Relaxed structures: Pm-3m SrTiO3(110) on Imma Ca3GeO(121)

3 cells of SrTiO3(110) on 1 of Ca3GeO(121), with [1-11] along [1-11]; the film is strained by −1.4% and −1.8% in the plane and +1.1% along its normal. The learned potential PET-MAD placed the film on the substrate, for up to three pairs of terminations. DFT then relaxed up to 6 Å on each side of the interface, with the rest of the substrate held and the rest of the film rigid, and the same atoms of each slab alone.

The interface (42 Ca, 14 Ge, 77 O, 21 Sr and 21 Ti atoms), relaxed in r2SCAN+rVV10:
175
Lattice="6.6461 0 0 -0.0313 9.4113 0 0 0 56" pbc="T T F"
Ca 2.297 4.643 6.529
Ca 4.377 9.365 6.528
O 0.316 4.644 7.721
Ca 6.579 6.981 7.674
O 6.353 9.334 7.715
Ca 0.107 2.274 7.754
Ge 3.337 2.275 7.881
Ge 3.364 6.976 7.902
Ca 4.92 4.598 9.153
Ca 1.767 9.238 9.152
Ca 1.558 4.779 9.638
Ca 5.13 9.374 9.643
Ca 3.22 2.295 10.963
Ge 0.037 2.292 11.06
O 3.377 4.636 11.085
Ge 0.017 7.008 11.064
O 3.302 9.364 11.085
Ca 3.469 7.001 11.153
Ca 5.152 4.454 12.571
Ca 1.525 9.361 12.568
Ca 4.88 0.153 12.856
Ca 1.83 4.657 12.859
Ca 6.513 7.014 14.23
Ge 3.346 2.315 14.379
O 0.019 4.662 14.375
Ge 3.339 7.008 14.37
O 0.004 9.367 14.375
Ca 0.172 2.309 14.52
Ca 4.855 4.667 15.891
Ca 1.804 9.17 15.894
Ca 1.533 4.869 16.179
Ca 5.129 9.373 16.182
Ca 3.197 2.319 17.553
Ge 0.023 2.313 17.693
O 3.334 4.673 17.698
Ge -0.002 7.032 17.702
O 3.318 9.378 17.698
Ca 3.471 7.026 17.843
Ca 5.134 4.476 19.217
Ca 1.507 9.383 19.214
Ca 4.863 0.175 19.502
Ca 1.813 4.679 19.505
Ca 6.495 7.036 20.876
Ge 3.328 2.337 21.025
O 0.002 4.684 21.021
Ge 3.321 7.03 21.017
O -0.014 9.389 21.021
Ca 0.154 2.331 21.166
Ca 4.837 4.689 22.537
Ca 1.787 9.192 22.54
Ca 1.515 4.891 22.825
Ca 5.111 9.395 22.828
Ge 6.607 7.054 24.22
Ca 3.246 2.341 24.292
Ge 0.005 2.364 24.273
O 3.308 4.741 24.3
O 3.328 9.336 24.271
Ca 3.417 7.032 24.351
Ca 1.544 9.197 25.818
Ca 5.117 4.794 25.878
Ca 4.947 9.254 26.278
Ca 1.735 4.85 26.362
Ge 3.493 2.343 27.206
Ca 0.033 2.307 27.446
O 0.249 0.024 27.551
O 6.477 4.631 27.663
Ge 3.296 7.066 27.701
Ca 6.606 7.122 28.443
Ca 2.353 0.234 28.921
Ca 4.552 4.419 29.064
O 5.476 6.138 30.323
O 0.7 9.095 30.432
O 2.913 3.212 30.542
O 3.198 0.502 31.223
O 5.496 3.526 31.176
Ti 4.018 2.241 31.591
Sr 5.23 8.412 31.624
Ti 6.27 5.279 31.731
Ti 1.807 8.428 31.744
Sr 0.844 2.093 31.755
Sr 2.969 5.324 31.841
O 0.931 6.74 31.818
O 5.376 1.264 32.837
O 0.907 4.308 32.844
O 3.225 7.624 32.84
O 3.206 2.814 33.137
O 5.236 5.806 33.087
O 1.012 9.21 33.143
O 5.302 8.356 34.336
Ti 6.328 0.584 34.45
O 0.814 2.138 34.429
O 2.945 5.321 34.38
Sr 3.042 0.587 34.547
Ti 1.895 3.709 34.483
Ti 4.101 6.866 34.476
Sr 5.229 3.678 34.573
Sr 0.774 6.856 34.55
O 5.192 1.353 35.762
O 0.757 4.515 35.77
O 5.185 6.069 35.836
O 2.994 7.68 35.758
O 2.999 2.969 35.859
O 0.751 9.213 35.856
O 3.019 0.577 37.259
Sr 0.799 2.145 37.259
Ti 4.122 2.145 37.259
O 5.224 3.714 37.259
Sr 3.003 5.282 37.259
Ti 6.327 5.282 37.259
O 0.783 6.851 37.259
Ti 1.885 8.419 37.259
Sr 5.208 8.419 37.259
O 5.232 1.361 38.653
O 3.011 2.929 38.653
O 0.791 4.498 38.653
O 5.216 6.066 38.653
O 2.996 7.635 38.653
O 0.775 9.204 38.653
Sr 3.019 0.577 40.048
Ti 6.342 0.577 40.048
O 0.799 2.145 40.048
Ti 1.901 3.714 40.048
Sr 5.224 3.714 40.048
O 3.003 5.282 40.048
Sr 0.783 6.851 40.048
Ti 4.106 6.851 40.048
O 5.208 8.419 40.048
O 5.232 1.361 41.443
O 3.011 2.929 41.443
O 0.791 4.498 41.443
O 5.216 6.066 41.443
O 2.996 7.635 41.443
O 0.775 9.204 41.443
O 3.019 0.577 42.838
Sr 0.799 2.145 42.838
Ti 4.122 2.145 42.838
O 5.224 3.714 42.838
Sr 3.003 5.282 42.838
Ti 6.327 5.282 42.838
O 0.783 6.851 42.838
Ti 1.885 8.419 42.838
Sr 5.208 8.419 42.838
O 5.232 1.361 44.233
O 3.011 2.929 44.233
O 0.791 4.498 44.233
O 5.216 6.066 44.233
O 2.996 7.635 44.233
O 0.775 9.204 44.233
Sr 2.995 0.591 45.591
Ti 6.289 0.611 45.639
O 0.814 2.133 45.63
Ti 1.848 3.748 45.639
Sr 5.2 3.728 45.591
O 3.019 5.27 45.63
Sr 0.759 6.865 45.591
Ti 4.053 6.886 45.639
O 5.224 8.407 45.63
O 3.13 2.844 46.908
O 5.335 5.981 46.908
O 0.894 9.118 46.908
O 5.332 1.288 47.105
O 0.891 4.425 47.105
O 3.095 7.562 47.105
Sr 0.727 2.191 48.372
Sr 2.932 5.328 48.372
Sr 5.137 8.465 48.372
Ti 3.895 2.303 48.466
Ti 6.1 5.44 48.466
Ti 1.658 8.577 48.466
O 3.155 0.478 48.629
O 5.36 3.615 48.629
O 0.919 6.752 48.629
O 2.741 3.117 49.488
O 4.946 6.254 49.488
O 0.505 9.391 49.488

The strained slab of Pm-3m SrTiO3(110) alone (63 O, 21 Sr and 21 Ti atoms), relaxed in r2SCAN+rVV10:
105
Lattice="6.6461 0 0 -0.0313 9.4113 0 0 0 32" pbc="T T F"
O 2.773 3.066 6.577
O 4.978 6.203 6.576
O 0.536 9.34 6.576
O 3.179 0.433 7.437
O 5.383 3.571 7.439
O 0.943 6.708 7.437
Ti 3.928 2.252 7.596
Ti 6.134 5.39 7.596
Ti 1.692 8.527 7.596
Sr 0.758 2.142 7.664
Sr 2.963 5.279 7.663
Sr 5.168 8.415 7.664
O 5.362 1.236 8.92
O 0.921 4.373 8.92
O 3.126 7.511 8.921
O 3.162 2.792 9.159
O 5.368 5.931 9.159
O 0.926 9.067 9.159
Ti 6.305 0.573 10.402
O 0.84 2.085 10.407
Ti 1.864 3.71 10.402
O 3.046 5.222 10.407
Ti 4.069 6.847 10.402
O 5.25 8.359 10.408
Sr 3.014 0.55 10.455
Sr 5.22 3.688 10.454
Sr 0.778 6.825 10.455
O 5.222 1.338 11.768
O 0.781 4.475 11.767
O 2.985 7.612 11.768
O 3.001 2.906 11.856
O 5.206 6.043 11.856
O 0.765 9.18 11.856
O 3.014 0.55 13.204
Sr 0.794 2.118 13.204
Ti 4.117 2.118 13.204
O 5.219 3.687 13.204
Sr 2.998 5.255 13.204
Ti 6.322 5.255 13.204
O 0.778 6.824 13.204
Ti 1.88 8.392 13.204
Sr 5.204 8.392 13.204
O 5.227 1.334 14.598
O 3.006 2.902 14.598
O 0.786 4.471 14.598
O 5.211 6.04 14.598
O 2.991 7.608 14.598
O 0.77 9.177 14.598
Sr 3.014 0.55 15.993
Ti 6.337 0.55 15.993
O 0.794 2.118 15.993
Ti 1.896 3.687 15.993
Sr 5.219 3.687 15.993
O 2.998 5.255 15.993
Sr 0.778 6.824 15.993
Ti 4.101 6.824 15.993
O 5.204 8.392 15.993
O 5.227 1.334 17.388
O 3.006 2.902 17.388
O 0.786 4.471 17.388
O 5.211 6.04 17.388
O 2.991 7.608 17.388
O 0.77 9.177 17.388
O 3.014 0.55 18.783
Sr 0.794 2.118 18.783
Ti 4.117 2.118 18.783
O 5.219 3.687 18.783
Sr 2.998 5.255 18.783
Ti 6.322 5.255 18.783
O 0.778 6.824 18.783
Ti 1.88 8.392 18.783
Sr 5.204 8.392 18.783
O 5.227 1.334 20.177
O 3.006 2.902 20.177
O 0.786 4.471 20.177
O 5.211 6.04 20.177
O 2.991 7.608 20.177
O 0.77 9.177 20.177
Sr 2.99 0.564 21.536
Sr 5.195 3.701 21.536
Sr 0.754 6.838 21.536
Ti 6.284 0.584 21.584
O 0.809 2.106 21.575
Ti 1.843 3.721 21.584
O 3.014 5.243 21.575
Ti 4.048 6.859 21.584
O 5.219 8.38 21.575
O 3.125 2.817 22.853
O 5.33 5.954 22.853
O 0.889 9.091 22.853
O 5.327 1.261 23.05
O 0.886 4.398 23.05
O 3.091 7.535 23.05
Sr 0.722 2.164 24.317
Sr 2.927 5.301 24.317
Sr 5.132 8.438 24.317
Ti 3.89 2.276 24.41
Ti 6.095 5.413 24.41
Ti 1.653 8.55 24.41
O 3.15 0.451 24.574
O 5.355 3.588 24.574
O 0.914 6.725 24.574
O 2.736 3.09 25.433
O 4.941 6.227 25.433
O 0.5 9.364 25.433

The interface (42 Ca, 14 Ge, 77 O, 21 Sr and 21 Ti atoms), relaxed in r2SCAN+rVV10:
175
Lattice="6.6461 0 0 -0.0313 9.4113 0 0 0 57.6" pbc="T T F"
Ca 4.326 4.63 7.246
Ca 2.362 9.367 7.252
O 6.334 4.663 8.417
Ca 6.579 7.018 8.356
O 0.344 9.347 8.422
Ca 0.116 2.31 8.467
Ge 3.347 2.308 8.674
Ge 3.367 7.012 8.683
Ca 1.698 4.777 10.057
Ca 4.995 9.402 10.064
Ca 5.053 4.633 10.276
Ca 1.639 9.182 10.271
Ca 3.207 2.303 11.748
Ge 0.026 2.267 11.821
Ge 0.028 6.973 11.828
O 3.351 4.644 11.868
O 3.327 9.364 11.87
Ca 3.479 7.009 11.957
Ca 1.525 9.361 13.35
Ca 5.152 4.454 13.352
Ca 4.88 0.153 13.637
Ca 1.83 4.657 13.64
Ca 6.513 7.014 15.011
Ge 3.346 2.315 15.161
O 0.019 4.662 15.157
Ge 3.339 7.008 15.152
O 0.004 9.367 15.157
Ca 0.172 2.309 15.302
Ca 4.855 4.667 16.673
Ca 1.804 9.17 16.675
Ca 1.533 4.869 16.96
Ca 5.129 9.373 16.963
Ca 3.197 2.319 18.334
Ge 0.023 2.313 18.475
O 3.334 4.673 18.48
Ge -0.002 7.032 18.484
O 3.318 9.378 18.48
Ca 3.471 7.026 18.625
Ca 5.134 4.476 19.998
Ca 1.507 9.383 19.996
Ca 4.863 0.175 20.284
Ca 1.813 4.679 20.286
Ca 6.495 7.036 21.657
Ge 3.328 2.337 21.807
O 0.002 4.684 21.802
Ge 3.321 7.03 21.798
O -0.014 9.389 21.802
Ca 0.154 2.331 21.948
Ca 4.837 4.689 23.319
Ca 1.787 9.192 23.322
Ca 1.515 4.891 23.607
Ca 5.111 9.395 23.609
Ca 3.22 2.346 24.93
Ge -0.008 2.371 25.025
O 3.337 0.017 25.057
O 3.284 4.662 25.079
Ge -0.024 7.077 25.055
Ca 3.409 7.034 25.214
Ca 4.984 0.289 26.75
Ca 1.595 4.488 26.79
Ca 1.607 0.138 26.924
Ca 4.948 4.48 27.062
Ge 3.108 6.991 28.064
Ca 6.58 7.085 28.242
O 6.395 9.381 28.354
Ge 3.313 2.306 28.504
O 0.136 4.725 28.465
Ca 0.012 2.22 29.215
Ca 4.124 9.088 29.788
Ca 1.991 4.901 29.935
O 1.042 3.123 31.17
O 5.771 0.034 31.34
O 3.556 6.016 31.43
O 0.981 5.713 32.056
O 3.242 8.744 32.078
Sr 1.224 0.816 32.516
Ti 2.452 6.996 32.477
Ti 4.669 0.777 32.621
Ti 0.213 3.943 32.584
Sr 5.627 7.12 32.612
O 5.565 2.458 32.654
Sr 3.511 3.882 32.693
O 3.257 1.595 33.712
O 5.566 4.894 33.709
O 1.096 7.961 33.716
O 1.239 3.404 33.943
O 5.453 0.009 34.032
O 3.275 6.425 34.015
O 1.169 0.864 35.209
O 3.52 3.902 35.243
Ti 2.372 2.354 35.345
Ti 4.579 5.508 35.35
O 5.667 7.072 35.301
Ti 0.143 8.631 35.326
Sr 5.697 2.364 35.417
Sr 1.246 5.537 35.44
Sr 3.429 8.632 35.429
O 3.479 1.542 36.629
O 5.713 4.697 36.639
O 1.28 7.864 36.637
O 5.722 0 36.733
O 1.286 3.151 36.703
O 3.476 6.247 36.731
Sr 1.264 0.798 38.13
Ti 4.587 0.798 38.13
O 5.69 2.366 38.13
Ti 0.146 3.935 38.13
Sr 3.469 3.935 38.13
O 1.248 5.503 38.13
Ti 2.351 7.072 38.13
Sr 5.674 7.072 38.13
O 3.453 8.641 38.13
O 5.697 0.014 39.525
O 3.477 1.582 39.525
O 1.256 3.151 39.525
O 5.682 4.719 39.525
O 3.461 6.288 39.525
O 1.24 7.856 39.525
O 1.264 0.798 40.92
Ti 2.367 2.366 40.92
Sr 5.69 2.366 40.92
O 3.469 3.935 40.92
Sr 1.248 5.503 40.92
Ti 4.571 5.503 40.92
O 5.674 7.072 40.92
Ti 0.13 8.641 40.92
Sr 3.453 8.641 40.92
O 5.697 0.014 42.315
O 3.477 1.582 42.315
O 1.256 3.151 42.315
O 5.682 4.719 42.315
O 3.461 6.288 42.315
O 1.24 7.856 42.315
Sr 1.264 0.798 43.71
Ti 4.587 0.798 43.71
O 5.69 2.366 43.71
Ti 0.146 3.935 43.71
Sr 3.469 3.935 43.71
O 1.248 5.503 43.71
Ti 2.351 7.072 43.71
Sr 5.674 7.072 43.71
O 3.453 8.641 43.71
O 5.697 0.014 45.105
O 3.477 1.582 45.105
O 1.256 3.151 45.105
O 5.682 4.719 45.105
O 3.461 6.288 45.105
O 1.24 7.856 45.105
O 1.248 0.81 46.502
Ti 2.419 2.332 46.511
Sr 5.713 2.352 46.463
O 3.453 3.947 46.502
Sr 1.272 5.489 46.463
Ti 4.624 5.469 46.511
O 5.658 7.084 46.502
Ti 0.183 8.606 46.511
Sr 3.477 8.626 46.463
O 5.579 0.099 47.78
O 1.137 3.236 47.78
O 3.342 6.373 47.78
O 3.377 1.655 47.977
O 5.582 4.792 47.977
O 1.141 7.929 47.977
Sr 1.336 0.752 49.244
Sr 3.541 3.889 49.244
Sr 5.746 7.026 49.244
Ti 4.814 0.64 49.337
Ti 0.373 3.777 49.337
Ti 2.578 6.915 49.337
O 5.553 2.465 49.501
O 1.112 5.602 49.501
O 3.317 8.739 49.501
O 1.526 2.963 50.36
O 3.731 6.101 50.36
O 5.936 9.238 50.36
